Relaxed surfaces of ZrTl (Cmcm)

Miller indices refer to the conventional cell with roughly a = 3.5 Å, b = 12.0 Å, c = 4.5 Å. A slab's termination, or an adsorbate's site, needn't be the most stable one. Unless it was free, the lattice is the bulk crystal's, which may come from another functional.

A (010) slab (6 Tl and 6 Zr atoms), relaxed in r2SCAN with the first 4 atoms held:
12
Lattice="3.4478 0 0 0 4.5033 0 0 0 31.1814" pbc="T T F"
Tl 1.724 1.126 13.526
Zr 0 3.377 14.664
Zr 1.724 1.126 16.517
Tl 0 3.377 17.655
Tl 0 1.126 7.439
Zr 1.724 3.377 8.596
Zr 0 1.126 10.515
Tl 1.724 3.377 11.629
Tl 0 1.126 19.553
Zr 1.724 3.377 20.666
Zr 0 1.126 22.585
Tl 1.724 3.377 23.742

A (111) slab (12 Tl and 12 Zr atoms), relaxed in r2SCAN:
24
Lattice="5.6716 0 0 1.048 6.1799 0 0 0 29.2624" pbc="T T F"
Tl 5.589 1.513 7.369
Tl 3.084 5.608 7.82
Zr 2.882 2.594 7.934
Zr 5.906 4.439 8.393
Tl 3.758 0.779 10.169
Zr 0.951 2.004 10.32
Zr 3.726 3.826 10.629
Tl 0.91 4.85 11.269
Tl 1.799 0.31 12.682
Zr 4.624 1.294 13.162
Zr 1.677 3.131 13.622
Tl 4.485 4.237 13.648
Zr 2.331 0.623 15.64
Tl 6.242 5.698 15.614
Zr 5.055 2.46 16.1
Tl 2.209 3.445 16.581
Tl 4.145 5.084 17.994
Zr 1.329 6.108 18.633
Zr 3.056 1.75 18.942
Tl 5.921 2.975 19.093
Zr 4.821 5.495 20.869
Zr 1.125 1.161 21.329
Tl 1.971 4.326 21.442
Tl 4.09 2.241 21.893

A (112) slab (14 Tl and 14 Zr atoms), relaxed in r2SCAN:
28
Lattice="6.2681 0 0 -1.8965 8.0145 0 0 0 27.3932" pbc="T T F"
Tl 0.024 0.307 7.614
Zr 1.357 7.721 7.878
Tl 0.417 4.924 8.09
Zr 3.359 5.479 8.875
Tl 4.87 2.804 9.111
Zr 1.977 2.231 9.529
Tl -0.535 7.375 10.143
Zr 4.35 0.178 10.616
Zr 1.161 5.062 11.175
Tl 3.953 5.793 11.78
Tl 0.265 2.285 11.974
Zr 3.298 2.891 12.34
Zr 0.073 7.905 13.043
Tl 4.803 0.542 13.61
Tl -0.431 4.942 13.783
Zr 2.403 5.593 14.351
Zr 1.074 2.593 15.053
Tl 4.106 3.199 15.419
Tl -1.478 7.705 15.614
Zr 3.211 0.422 16.218
Zr 0.022 5.306 16.777
Tl 3.01 6.124 17.25
Zr 2.394 3.253 17.864
Tl -0.499 2.68 18.282
Zr 1.013 0.005 18.518
Tl 3.955 0.56 19.303
Zr 1.118 5.778 19.515
Tl 4.348 5.177 19.779
